Relaxed point defects in CdHgZnMgTe4 (I-4)

Each is one defect in a periodic cell, named by the atoms that it adds and removes. Nearby atoms may have rearranged, and its site needn't be the most stable one. Unless it was free, the lattice is the bulk crystal's, which may come from another functional.

One Te vacancy (Cd6Hg6Mg6Te23Zn6, charge +2), relaxed in r2SCAN:
47
Lattice="3.212 -9.636 -6.4221 3.212 9.636 -6.4221 9.636 -3.212 6.4221" pbc="T T T"
Hg 6.413 -3.276 -9.7
Te 4.895 -4.923 -7.974
Te 7.999 -1.563 -8.01
Te 4.83 1.54 -8.035
Zn 6.014 -0.412 -6.85
Zn 6.412 -6.445 -6.428
Cd 9.596 -3.256 -6.365
Cd 3.219 3.195 -6.368
Te 4.915 -8.008 -4.914
Te 7.919 -4.925 -4.861
Te 14.359 -4.894 -4.875
Te 11.334 -1.552 -4.927
Te 4.866 -1.546 -4.856
Te 4.984 4.863 -4.935
Hg 3.266 -6.468 -3.283
Mg 6.424 -3.217 -3.287
Mg 12.824 -3.238 -3.266
Mg 6.389 -9.616 -3.231
Hg 9.674 -6.421 -3.204
Hg 3.102 0.021 -3.226
Hg 10.054 -0.364 -2.793
Mg 6.087 3.602 -2.81
Te 8.104 -8.177 -1.567
Te 4.749 -4.705 -1.598
Te 11.191 -4.71 -1.55
Te 11.198 -11.131 -1.531
Te 8.039 -1.753 -1.521
Te 1.666 -1.727 -1.548
Te 4.728 1.64 -1.535
Te 11.234 1.76 -1.503
Te 8.148 4.766 -1.508
Cd 6.856 -6.024 -0.39
Zn 9.688 -9.617 0.009
Cd 12.833 -6.456 -0.018
Zn 3.274 -3.163 -0.016
Zn 9.666 -3.223 0.017
Cd 6.449 0.019 0.042
Cd 12.832 6.391 -0.015
Zn 9.617 3.191 0.05
Te 11.115 -1.625 1.544
Te 11.16 -8.1 1.556
Te 8.173 -4.7 1.632
Te 4.711 -1.627 1.551
Te 8.135 1.656 1.57
Mg 9.68 -6.445 3.193
Hg 6.401 -3.105 3.216
Mg 9.631 0.013 3.238

One Te vacancy (Cd6Hg6Mg6Te23Zn6, charge -2), relaxed in r2SCAN:
47
Lattice="3.212 -9.636 -6.4221 3.212 9.636 -6.4221 9.636 -3.212 6.4221" pbc="T T T"
Hg 6.548 -3.335 -9.677
Te 8.046 -1.584 -8.052
Te 4.819 1.513 -8.098
Te 4.913 -4.922 -7.943
Zn 6.682 0.253 -6.605
Cd 8.606 2.055 -6.473
Cd 3.345 -3.07 -6.394
Zn 12.813 -0.089 -6.393
Zn 6.448 -6.422 -6.342
Cd 9.752 -3.11 -6.315
Te 5.167 -1.392 -4.91
Te 5.057 4.688 -4.898
Te 4.931 -7.966 -4.808
Te 14.426 -4.88 -4.83
Te 7.979 -4.845 -4.835
Te 11.194 -1.314 -4.725
Mg 12.753 -3.142 -3.344
Hg 8.48 1.209 -3.319
Mg 6.523 -9.678 -3.243
Hg 3.172 -6.255 -3.182
Hg 3.311 -0.008 -3.243
Hg 9.628 -6.477 -3.129
Mg 6.486 -3.184 -3.115
Mg 6.552 3.174 -3.05
Te 11.224 -4.686 -1.553
Te 1.744 -1.754 -1.574
Te 8.232 -1.626 -1.637
Te 11.187 1.671 -1.62
Te 11.235 -11.177 -1.528
Te 8.044 -8.156 -1.477
Te 4.899 -4.843 -1.468
Te 4.795 1.701 -1.47
Te 8.168 4.782 -1.461
Cd 12.807 -0.023 -0.067
Zn 3.309 -3.304 -0.034
Zn 9.526 -3.265 0.016
Cd 6.527 -0.101 -0.011
Cd 0.098 -0.032 0.01
Zn 9.78 3.188 -0.014
Te 8.029 -4.965 1.391
Te 11.181 -8.008 1.465
Te 4.788 -1.734 1.548
Te 11.145 -1.707 1.56
Te 8.176 1.664 1.568
Hg 6.628 -3.34 3.142
Mg 9.606 -6.395 3.18
Mg 9.667 -0.015 3.23

One Mg vacancy (Cd6Hg6Mg5Te24Zn6, charge -2), relaxed in r2SCAN:
47
Lattice="3.212 -9.636 -6.4221 3.212 9.636 -6.4221 9.636 -3.212 6.4221" pbc="T T T"
Hg 6.551 -3.298 -9.755
Mg 9.638 -0.037 -9.637
Hg 6.433 3.2 -9.586
Te 4.89 -4.917 -7.989
Te 7.985 -1.532 -7.967
Te 4.875 1.489 -7.939
Zn 6.471 -6.513 -6.49
Cd 9.73 -3.296 -6.498
Cd 3.248 -3.209 -6.417
Cd 16.046 -3.223 -6.414
Zn 6.532 0.028 -6.366
Cd 3.27 3.308 -6.361
Zn 6.327 6.381 -6.366
Cd 9.559 3.131 -6.346
Te 4.924 -7.984 -4.871
Te 7.915 -4.871 -4.894
Te 14.347 -4.888 -4.861
Te 11.337 -1.56 -4.88
Te 4.913 -1.522 -4.856
Te 7.777 1.673 -4.761
Te 5.072 4.739 -4.773
Hg 9.542 0.091 -3.331
Hg 9.637 -6.428 -3.245
Mg 6.422 -3.205 -3.218
Mg 12.86 -3.201 -3.209
Mg 12.817 3.22 -3.223
Hg 3.291 0.107 -3.062
Hg 9.525 6.317 -3.088
Te 4.901 1.867 -1.659
Te 7.946 4.54 -1.675
Te 11.183 -11.144 -1.574
Te 8.072 -8.129 -1.55
Te 1.651 -1.709 -1.561
Te 8.077 -1.681 -1.558
Te 11.182 1.697 -1.559
Te 4.767 -4.7 -1.532
Te 11.184 -4.713 -1.549
Cd 6.321 0.058 -0.058
Zn 9.599 3.291 -0.076
Zn 9.638 -9.644 -0.007
Zn 9.619 -3.187 0.004
Te 8.103 -4.755 1.541
Te 4.721 -1.678 1.542
Te 11.167 -1.661 1.55
Te 8.135 1.657 1.52
Te 11.146 -8.083 1.553
Mg 9.648 0.007 3.187

One Zn vacancy (Cd6Hg6Mg6Te24Zn5, charge -2), relaxed in r2SCAN:
47
Lattice="3.212 -9.636 -6.4221 3.212 9.636 -6.4221 9.636 -3.212 6.4221" pbc="T T T"
Cd 6.417 0.008 -12.784
Hg 6.613 -3.163 -9.561
Mg 9.585 -0.076 -9.604
Hg 6.266 3.14 -9.548
Te 4.884 -4.907 -7.989
Te 7.92 -1.418 -7.881
Te 4.932 1.402 -7.881
Cd 9.606 -3.157 -6.514
Zn 6.423 -6.427 -6.431
Zn 12.808 0 -6.426
Zn 6.428 6.378 -6.43
Cd 3.28 -3.179 -6.338
Cd 9.569 3.183 -6.331
Te 5.012 -1.481 -4.976
Te 7.833 1.474 -4.988
Te 7.927 -4.85 -4.889
Te 11.317 -1.544 -4.869
Te 4.921 4.825 -4.889
Te 4.92 -7.955 -4.84
Te 14.365 -4.879 -4.809
Mg 6.342 -3.172 -3.267
Hg 3.295 -0.164 -3.27
Hg 9.563 0.161 -3.288
Mg 6.501 3.149 -3.273
Hg 9.61 -6.388 -3.187
Mg 12.877 -3.119 -3.184
Mg 12.847 3.21 -3.209
Hg 9.64 6.413 -3.207
Te 8.052 -8.125 -1.56
Te 4.764 -4.733 -1.576
Te 8.091 -1.702 -1.6
Te 4.756 1.708 -1.584
Te 11.195 -11.13 -1.548
Te 11.214 -4.709 -1.549
Te 1.639 -1.71 -1.52
Te 11.194 1.718 -1.531
Te 8.088 4.697 -1.549
Cd 12.883 -0.077 -0.085
Zn 9.649 -3.18 -0.027
Cd 6.431 0.003 -0.043
Zn 9.667 3.237 0.029
Te 11.128 -8.076 1.528
Te 8.146 -4.757 1.536
Te 4.721 -1.662 1.532
Te 11.152 -1.674 1.569
Te 8.123 1.669 1.553
Mg 9.655 0.007 3.201

One Zn vacancy (Cd6Hg6Mg6Te24Zn5, charge -1, atomic moments summing to 0.6 μB), relaxed in r2SCAN:
47
Lattice="3.212 -9.636 -6.4221 3.212 9.636 -6.4221 9.636 -3.212 6.4221" pbc="T T T"
Cd 6.419 0.011 -12.795
Hg 6.583 -3.173 -9.57
Mg 9.596 -0.049 -9.61
Hg 6.303 3.15 -9.568
Te 4.884 -4.901 -7.991
Te 7.917 -1.421 -7.903
Te 4.931 1.42 -7.904
Cd 9.609 -3.164 -6.473
Cd 3.238 3.144 -6.452
Zn 6.426 -6.423 -6.439
Zn 12.819 -0.005 -6.423
Zn 6.432 6.386 -6.431
Cd 3.276 -3.186 -6.332
Cd 9.575 3.189 -6.338
Te 5.014 -1.46 -5.013
Te 7.832 1.475 -5.011
Te 4.921 -7.949 -4.854
Te 7.921 -4.848 -4.887
Te 11.316 -1.531 -4.858
Te 4.937 4.831 -4.881
Te 14.368 -4.882 -4.825
Mg 6.338 -3.155 -3.267
Hg 3.303 -0.179 -3.265
Hg 9.545 0.163 -3.278
Mg 6.505 3.138 -3.255
Hg 9.612 -6.398 -3.194
Mg 12.867 -3.163 -3.183
Mg 12.847 3.215 -3.197
Te 8.062 -8.119 -1.551
Te 4.763 -4.728 -1.581
Te 8.091 -1.7 -1.601
Te 4.753 1.699 -1.586
Te 8.091 4.711 -1.55
Te 11.192 -11.134 -1.549
Te 11.199 -4.722 -1.543
Te 1.647 -1.707 -1.522
Te 11.192 1.705 -1.53
Zn 9.644 -3.185 -0.022
Cd 6.423 -0.002 -0.036
Zn 9.658 3.233 0.035
Te 11.126 -8.081 1.541
Te 8.146 -4.76 1.534
Te 4.717 -1.667 1.539
Te 8.122 1.665 1.547
Te 11.155 -1.688 1.571
Hg 6.435 -3.22 3.209
Mg 9.653 0.007 3.207

One interstitial Te atom (Cd6Hg6Mg6Te25Zn6, charge -2), loosely relaxed in r2SCAN:
49
Lattice="3.212 -9.636 -6.4221 3.212 9.636 -6.4221 9.636 -3.212 6.4221" pbc="T T T"
Hg 6.51 -3.278 -9.525
Te 8.142 -1.417 -8.05
Te 4.897 1.496 -8
Te 4.896 -4.943 -7.921
Zn 5.878 6.048 -6.809
Zn 6.495 -0.025 -6.493
Zn 6.51 -6.365 -6.371
Cd 3.254 -3.184 -6.404
Cd 9.676 -3.134 -6.406
Cd 3.702 -9.643 -6.132
Te 4.953 -1.493 -4.882
Te 7.925 1.549 -4.892
Te 4.71 4.603 -4.911
Te 8.03 -4.82 -4.843
Te 14.631 -4.761 -4.785
Te 11.406 -1.498 -4.844
Te 5.34 -7.964 -4.64
Mg 12.659 3.212 -3.373
Hg 9.176 6.532 -3.443
Hg 3.326 -6.549 -3.301
Mg 6.397 -3.238 -3.254
Hg 3.154 0.067 -3.262
Mg 7.044 -9.738 -3.204
Hg 9.84 -6.406 -3.186
Mg 12.892 -3.227 -3.237
Hg 9.6 -0.024 -3.207
Mg 6.434 3.188 -3.218
Te 1.458 -1.719 -1.793
Te 4.709 -4.753 -1.618
Te 8.016 -1.729 -1.581
Te 11.169 1.719 -1.579
Te 8.095 4.784 -1.595
Te 11.236 -4.598 -1.45
Te 4.763 1.692 -1.546
Te 8.242 -7.994 -1.357
Te 11.608 -11.184 -1.037
Cd 5.918 -0.46 -0.099
Cd 12.652 -0.19 -0.05
Cd 6.385 -6.392 -0.012
Zn 9.527 -3.209 0.042
Zn 9.904 3.538 -0.042
Zn 9.879 -9.614 0.08
Te 3.852 -2.011 1.18
Te 7.956 -4.693 1.543
Te 8.485 2.089 1.502
Te 10.94 -1.632 1.623
Te 11.24 -8.008 1.666
Te 6.727 -0.523 2.531
Mg 9.395 0.077 3.318

One interstitial Te atom (Cd6Hg6Mg6Te25Zn6, charge -1, atomic moments summing to 0.6 μB), loosely relaxed in r2SCAN:
49
Lattice="3.212 -9.636 -6.4221 3.212 9.636 -6.4221 9.636 -3.212 6.4221" pbc="T T T"
Hg 6.466 3.074 -9.676
Hg 6.491 -3.26 -9.557
Te 8.102 -1.461 -8.043
Te 4.858 1.438 -8.009
Te 4.945 -4.96 -7.881
Zn 6.053 6.113 -6.68
Cd 9.691 -3.214 -6.464
Zn 6.46 -0.062 -6.5
Zn 6.497 -6.485 -6.404
Cd 3.232 -3.244 -6.405
Cd 9.57 3.225 -6.353
Zn 12.958 -0.016 -6.321
Cd 3.532 -9.708 -6.226
Te 7.988 -4.883 -4.91
Te 14.533 -4.861 -4.867
Te 4.933 -1.544 -4.896
Te 7.881 1.506 -4.882
Te 4.76 4.666 -4.906
Te 11.368 -1.579 -4.848
Te 5.166 -8.01 -4.741
Te 11.866 -7.171 -4.366
Mg 6.84 -9.696 -3.26
Mg 6.367 -3.309 -3.302
Mg 12.867 -3.309 -3.252
Hg 3.141 0.03 -3.327
Mg 12.712 3.201 -3.299
Hg 9.597 -0.045 -3.25
Mg 6.453 3.215 -3.22
Hg 9.517 -6.17 -2.928
Te 8.061 -1.841 -1.681
Te 1.567 -1.744 -1.716
Te 8.142 4.817 -1.677
Te 4.724 -4.805 -1.613
Te 4.75 1.672 -1.629
Te 11.141 1.663 -1.584
Te 8.124 -8.088 -1.357
Te 11.235 -4.565 -1.351
Te 11.431 -11.215 -1.161
Cd 5.995 -0.484 -0.353
Zn 9.714 3.375 -0.143
Cd 12.718 -0.156 -0.047
Zn 9.519 -3.185 0.099
Te 4.219 -2.025 1.304
Te 11.191 -8.073 1.637
Te 7.996 -4.707 1.591
Te 10.971 -1.595 1.613
Te 6.947 0.02 2.17
Hg 6.457 -2.777 3.175
Mg 9.524 0.049 3.361

One interstitial Mg atom (Cd6Hg6Mg7Te24Zn6, charge +2), relaxed in r2SCAN:
49
Lattice="3.212 -9.636 -6.4221 3.212 9.636 -6.4221 9.636 -3.212 6.4221" pbc="T T T"
Cd 6.427 -0.007 -12.805
Hg 6.438 -3.215 -9.657
Mg 9.61 0.016 -9.641
Hg 6.389 3.211 -9.638
Te 4.882 -4.897 -7.982
Te 7.943 -1.481 -8.004
Te 4.866 1.506 -7.979
Zn 6.432 0.038 -6.454
Zn 6.438 6.365 -6.452
Zn 6.345 -6.436 -6.436
Mg 9.637 -6.426 -6.365
Cd 3.225 -3.234 -6.395
Cd 9.643 -3.053 -6.439
Zn 12.83 0.039 -6.383
Cd 3.227 3.212 -6.437
Cd 9.606 3.214 -6.418
Te 4.907 -7.963 -4.863
Te 7.938 -4.857 -4.856
Te 14.351 -4.872 -4.856
Te 4.973 -1.561 -4.903
Te 7.931 1.541 -4.884
Te 4.906 4.88 -4.893
Te 11.351 -1.519 -4.846
Hg 3.019 -0.25 -3.425
Mg 6.419 3.214 -3.304
Mg 12.86 -3.195 -3.227
Hg 9.637 0.035 -3.218
Mg 12.853 3.202 -3.179
Mg 6.388 -3.158 -3.139
Hg 9.646 -6.409 -2.976
Te 4.765 -4.736 -1.572
Te 8.128 -1.719 -1.557
Te 4.758 1.68 -1.568
Te 8.087 4.74 -1.563
Te 11.176 -11.129 -1.482
Te 8.048 -8.154 -1.526
Te 11.245 -4.678 -1.513
Te 1.653 -1.719 -1.507
Te 11.183 1.701 -1.546
Zn 9.635 -3.227 0.013
Cd 6.41 -0.146 -0.008
Zn 9.717 3.221 -0.003
Te 8.151 -4.803 1.537
Te 11.123 -1.634 1.541
Te 11.136 -8.064 1.559
Te 4.658 -1.684 1.556
Te 8.123 1.641 1.58
Hg 6.648 -2.99 3.004
Mg 9.672 -0.063 3.305

One interstitial Hg atom (Cd6Hg7Mg6Te24Zn6, charge +2), loosely relaxed in r2SCAN:
49
Lattice="3.212 -9.636 -6.4221 3.212 9.636 -6.4221 9.636 -3.212 6.4221" pbc="T T T"
Hg 4.891 -3.353 -9.692
Hg 7.874 -3.145 -9.692
Te 4.805 1.571 -7.997
Te 4.635 -5.149 -7.781
Te 8.104 -1.301 -7.812
Cd 9.639 3.17 -6.453
Zn 6.559 -6.509 -6.385
Zn 12.817 -0.022 -6.429
Zn 6.202 0.067 -6.387
Cd 9.707 -3.23 -6.33
Te 5.008 4.66 -5.153
Te 14.141 -4.699 -5.119
Te 7.929 1.469 -4.957
Te 4.913 -7.937 -4.864
Te 7.943 -4.871 -4.891
Te 4.858 -1.592 -4.894
Te 11.309 -1.496 -4.843
Mg 6.434 -3.203 -3.266
Mg 6.422 3.067 -3.304
Hg 9.588 6.359 -3.264
Mg 6.504 -9.535 -3.247
Hg 3.187 -6.36 -3.216
Hg 9.658 -6.403 -3.212
Mg 12.764 -3.134 -3.199
Hg 3.175 -0.036 -3.222
Hg 9.532 -0.05 -3.188
Mg 12.765 3.203 -3.225
Te 7.922 4.712 -1.659
Te 8.144 -8.109 -1.564
Te 4.832 -4.745 -1.618
Te 11.174 -4.697 -1.552
Te 1.654 -1.782 -1.591
Te 4.751 1.661 -1.599
Te 11.064 1.737 -1.597
Te 11.083 -11.26 -1.514
Te 8.031 -1.738 -1.538
Zn 3.315 -3.222 -0.137
Cd 12.562 -0.081 -0.096
Cd 0.161 0.046 -0.098
Zn 9.427 3.185 -0.143
Zn 9.573 -3.244 -0.009
Cd 6.383 -0.032 0
Cd 12.679 -6.413 0.104
Te 8.082 -4.795 1.523
Te 4.662 -1.686 1.542
Te 8.093 1.643 1.539
Te 11.043 -8.122 1.589
Te 11.054 -1.72 1.582
Mg 9.452 -0.142 3.202

One interstitial Cd atom (Cd7Hg6Mg6Te24Zn6, charge +2), relaxed in r2SCAN:
49
Lattice="3.212 -9.636 -6.4221 3.212 9.636 -6.4221 9.636 -3.212 6.4221" pbc="T T T"
Cd 6.429 -0.009 -12.801
Hg 6.44 -3.209 -9.659
Mg 9.607 0.013 -9.636
Hg 6.383 3.21 -9.639
Te 4.887 -4.89 -7.981
Te 7.947 -1.486 -7.997
Te 4.868 1.507 -7.975
Zn 6.436 0.041 -6.453
Zn 6.337 -6.43 -6.426
Cd 9.636 -6.424 -6.416
Cd 3.216 -3.238 -6.402
Cd 9.641 -3.066 -6.428
Zn 12.827 0.037 -6.38
Cd 3.236 3.214 -6.432
Cd 9.604 3.211 -6.416
Zn 6.436 6.36 -6.447
Te 4.903 -7.964 -4.857
Te 14.352 -4.869 -4.854
Te 4.972 -1.567 -4.915
Te 7.928 1.543 -4.876
Te 4.91 4.878 -4.883
Te 7.903 -4.836 -4.822
Te 11.352 -1.524 -4.843
Hg 2.986 -0.293 -3.461
Mg 6.421 3.214 -3.286
Mg 12.863 -3.194 -3.223
Hg 9.642 0.036 -3.224
Mg 12.848 3.199 -3.179
Mg 6.365 -3.131 -3.11
Hg 9.642 -6.412 -2.977
Te 4.758 -4.743 -1.565
Te 8.129 -1.704 -1.551
Te 4.703 1.645 -1.606
Te 8.141 4.779 -1.6
Te 11.178 -11.133 -1.474
Te 8.046 -8.158 -1.523
Te 11.242 -4.676 -1.516
Te 1.646 -1.729 -1.502
Te 11.189 1.693 -1.545
Zn 9.635 -3.222 0.004
Cd 6.417 -0.12 0
Zn 9.728 3.217 -0.003
Te 8.155 -4.803 1.53
Te 4.657 -1.672 1.546
Te 11.124 -1.638 1.533
Te 11.132 -8.065 1.56
Te 8.163 1.624 1.613
Hg 6.677 -2.95 2.964
Mg 9.696 -0.088 3.33

Te in place of one Mg atom (Cd6Hg6Mg5Te25Zn6, charge +2), loosely relaxed in r2SCAN:
48
Lattice="3.212 -9.636 -6.4221 3.212 9.636 -6.4221 9.636 -3.212 6.4221" pbc="T T T"
Hg 6.323 -3.12 -9.523
Te 4.854 -4.929 -7.976
Te 7.993 -1.47 -7.976
Te 4.88 1.51 -7.998
Zn 6.347 -0.035 -6.466
Cd 3.218 -9.622 -6.411
Zn 6.388 -6.357 -6.389
Cd 9.558 -3.18 -6.365
Te 4.794 5.029 -4.979
Te 4.922 -7.962 -4.888
Te 7.937 -4.894 -4.86
Te 14.345 -4.857 -4.892
Te 4.92 -1.577 -4.887
Te 11.359 -1.568 -4.905
Te 8.072 1.416 -4.934
Hg 3.105 -0.117 -3.332
Mg 6.423 -9.594 -3.227
Hg 3.208 -6.417 -3.242
Hg 9.637 -6.412 -3.154
Mg 6.422 -3.228 -3.233
Mg 12.837 -3.222 -3.215
Te 6.412 3.189 -3.23
Hg 9.767 -0.138 -3.081
Te 4.774 -4.736 -1.576
Te 11.203 1.722 -1.551
Te 11.19 -11.134 -1.529
Te 8.08 -8.14 -1.542
Te 11.191 -4.707 -1.544
Te 1.652 -1.719 -1.524
Te 8.07 -1.746 -1.548
Te 4.636 1.554 -1.463
Te 8.195 4.819 -1.483
Zn 3.31 -3.181 -0.07
Zn 9.641 -9.622 -0.007
Cd 6.483 -6.361 -0.046
Cd 12.825 -6.434 -0.004
Zn 9.641 -3.224 -0.007
Cd 12.81 -0.066 -0.047
Cd 6.505 -0.053 0.061
Zn 9.678 3.134 0.062
Te 11.137 -8.092 1.543
Te 11.115 -1.655 1.542
Te 8.157 -4.771 1.555
Te 4.701 -1.645 1.553
Te 8.114 1.672 1.578
Hg 6.532 -3.104 3.108
Mg 9.663 -6.432 3.2
Mg 9.617 -0.007 3.208

Te in place of one Mg atom (Cd6Hg6Mg5Te25Zn6, charge +1, atomic moments summing to 0.6 μB), loosely relaxed in r2SCAN:
48
Lattice="3.212 -9.636 -6.4221 3.212 9.636 -6.4221 9.636 -3.212 6.4221" pbc="T T T"
Hg 6.399 3.213 -9.613
Hg 6.304 -3.081 -9.524
Te 4.862 -4.917 -7.961
Te 8.03 -1.502 -7.988
Te 4.885 1.504 -7.944
Zn 6.443 -0.042 -6.466
Cd 3.22 -9.6 -6.41
Cd 3.214 -3.197 -6.403
Cd 9.652 -3.234 -6.42
Zn 6.384 -6.345 -6.345
Te 8.158 1.385 -4.997
Te 4.762 5.115 -5.006
Te 7.952 -4.858 -4.852
Te 14.332 -4.833 -4.895
Te 11.38 -1.572 -4.903
Te 4.934 -1.529 -4.871
Te 4.908 -7.951 -4.85
Te 6.035 2.86 -3.588
Mg 6.443 -9.606 -3.233
Hg 9.65 -6.421 -3.184
Mg 6.422 -3.207 -3.228
Mg 12.855 -3.201 -3.195
Hg 3.119 -0.081 -3.242
Hg 9.649 6.414 -3.165
Hg 9.783 -0.131 -3.1
Te 11.201 -11.124 -1.551
Te 8.107 -8.135 -1.552
Te 4.776 -4.711 -1.561
Te 11.182 1.729 -1.557
Te 8.086 4.709 -1.556
Te 11.202 -4.707 -1.542
Te 1.618 -1.73 -1.53
Te 8.093 -1.738 -1.546
Te 4.603 1.521 -1.344
Zn 3.314 -3.127 -0.058
Zn 9.665 -9.624 -0.003
Cd 6.519 -6.342 -0.046
Zn 9.66 -3.218 0.005
Cd 12.823 -0.001 -0.03
Zn 9.632 3.226 -0.009
Cd 6.536 -0.054 0.092
Te 11.147 -1.643 1.547
Te 11.151 -8.083 1.553
Te 8.156 -4.733 1.572
Te 4.747 -1.655 1.581
Te 8.159 1.693 1.568
Mg 9.632 -6.44 3.189
Mg 9.64 0.007 3.203

Te in place of one Zn atom (Cd6Hg6Mg6Te25Zn5, charge +1, atomic moments summing to 0.6 μB), loosely relaxed in r2SCAN:
48
Lattice="3.212 -9.636 -6.4221 3.212 9.636 -6.4221 9.636 -3.212 6.4221" pbc="T T T"
Hg 6.425 -3.333 -9.717
Te 8.252 -1.742 -8.187
Te 4.704 1.812 -8.207
Te 4.881 -4.913 -7.96
Te 6.009 -0.401 -6.79
Zn 6.434 -6.413 -6.423
Cd 16.013 -3.215 -6.382
Zn 12.817 -0.046 -6.444
Cd 9.668 3.212 -6.381
Cd 9.739 -3.336 -6.342
Te 4.926 -7.973 -4.895
Te 7.932 -4.889 -4.854
Te 11.313 -1.546 -4.883
Te 4.988 4.83 -4.905
Te 14.354 -4.889 -4.828
Te 7.978 1.552 -4.844
Te 4.641 -1.727 -4.572
Mg 6.53 -9.563 -3.286
Hg 3.387 -6.221 -3.342
Mg 12.8 -3.213 -3.255
Hg 9.664 -6.429 -3.188
Hg 9.669 0.024 -3.181
Mg 6.465 3.202 -3.209
Mg 6.521 -3.237 -3.146
Hg 3.047 0.174 -3
Te 8.138 4.697 -1.57
Te 11.199 -11.134 -1.54
Te 8.101 -8.115 -1.535
Te 4.815 -4.688 -1.503
Te 11.204 -4.696 -1.54
Te 1.62 -1.714 -1.492
Te 8.133 -1.684 -1.532
Te 4.809 1.742 -1.514
Te 11.192 1.751 -1.545
Cd 12.762 -6.498 -0.019
Zn 3.228 -3.19 0
Zn 9.647 -3.213 0.001
Cd 6.461 -0.004 0.016
Zn 9.649 3.22 0.009
Cd 12.773 0.09 0.079
Te 11.066 -8.111 1.543
Te 4.759 -1.669 1.534
Te 8.154 -4.743 1.555
Te 11.122 -1.638 1.562
Te 8.142 1.68 1.556
Mg 9.639 -6.401 3.209
Hg 6.461 -3.199 3.221
Mg 9.621 0.023 3.223

Mg in place of one Te atom (Cd6Hg6Mg7Te23Zn6, charge +2), relaxed in r2SCAN:
48
Lattice="3.212 -9.636 -6.4221 3.212 9.636 -6.4221 9.636 -3.212 6.4221" pbc="T T T"
Cd 6.419 -0.023 -12.81
Hg 6.247 -3.563 -9.878
Te 4.834 1.585 -7.998
Te 4.869 -4.924 -7.878
Te 7.986 -1.491 -7.874
Zn 5.894 -0.391 -6.758
Zn 6.488 -6.456 -6.427
Cd 9.691 -3.329 -6.312
Zn 12.852 -0.113 -6.265
Mg 9.422 0.174 -6.107
Te 4.936 -7.973 -4.894
Te 5.051 4.75 -4.873
Te 7.859 -4.862 -4.809
Te 14.34 -4.855 -4.8
Te 4.818 -1.572 -4.769
Te 11.196 -1.498 -4.713
Hg 8.826 0.934 -3.531
Hg 9.887 -6.153 -3.403
Hg 3.271 -6.416 -3.285
Mg 6.387 -9.597 -3.22
Mg 12.792 -3.216 -3.133
Mg 6.457 -3.121 -3.109
Hg 3.093 0.063 -3.14
Mg 6.51 3.138 -3.107
Mg 12.8 3.197 -3.089
Hg 9.593 6.477 -3.119
Te 8.168 -1.529 -1.654
Te 11.081 1.661 -1.579
Te 11.169 -11.135 -1.461
Te 4.732 -4.691 -1.536
Te 1.662 -1.728 -1.483
Te 4.805 1.661 -1.532
Te 8.125 4.683 -1.502
Te 8.036 -8.159 -1.416
Te 11.156 -4.671 -1.422
Cd 6.821 -5.923 -0.239
Zn 9.575 -3.02 -0.003
Cd 6.444 -0.088 0.021
Cd 12.773 0.053 0.008
Zn 9.7 3.176 0.042
Cd 12.773 -6.469 0.087
Zn 3.24 -3.169 0.067
Te 11.076 -8.094 1.637
Te 4.709 -1.643 1.628
Te 11.124 -1.584 1.603
Te 8.129 1.633 1.58
Te 8.228 -4.606 1.688
Mg 9.601 0.015 3.306

Mg in place of one Te atom (Cd6Hg6Mg7Te23Zn6, charge +4), relaxed in r2SCAN:
48
Lattice="3.212 -9.636 -6.4221 3.212 9.636 -6.4221 9.636 -3.212 6.4221" pbc="T T T"
Hg 6.125 -3.523 -9.938
Te 7.963 -1.528 -7.951
Te 4.839 1.614 -8.006
Te 4.866 -4.9 -7.901
Zn 5.906 -0.376 -6.809
Zn 6.42 -6.496 -6.454
Cd 16.019 -3.214 -6.429
Mg 9.702 -0.084 -6.449
Cd 9.591 -3.387 -6.314
Cd 3.218 3.206 -6.312
Te 4.859 -7.957 -4.925
Te 4.988 4.898 -4.91
Te 7.81 -4.916 -4.829
Te 14.29 -4.803 -4.846
Te 4.798 -1.493 -4.815
Te 11.276 -1.515 -4.776
Hg 9.896 -6.096 -3.432
Mg 6.347 -9.57 -3.321
Hg 3.28 -6.401 -3.269
Mg 6.343 -3.165 -3.264
Hg 3.008 0.068 -3.207
Mg 12.843 -3.26 -3.075
Mg 6.064 3.621 -2.785
Hg 9.959 -0.256 -2.528
Te 4.693 -4.648 -1.563
Te 4.711 1.642 -1.559
Te 11.141 -11.121 -1.493
Te 8.072 -8.111 -1.526
Te 7.961 -1.751 -1.474
Te 1.62 -1.683 -1.526
Te 8.14 4.769 -1.49
Te 11.134 -4.665 -1.424
Te 11.268 1.828 -1.43
Cd 6.839 -5.869 -0.367
Cd 12.808 -6.435 0.042
Zn 3.216 -3.091 -0.007
Zn 9.743 -9.601 0.077
Zn 9.575 -3.153 0.112
Cd 6.386 0.06 0.061
Zn 9.595 3.219 0.087
Te 11.135 -8.06 1.614
Te 4.677 -1.602 1.563
Te 11.059 -1.557 1.577
Te 8.121 1.655 1.588
Te 8.122 -4.654 1.71
Mg 9.659 -6.394 3.212
Hg 6.334 -3.054 3.248
Mg 9.59 0.039 3.321
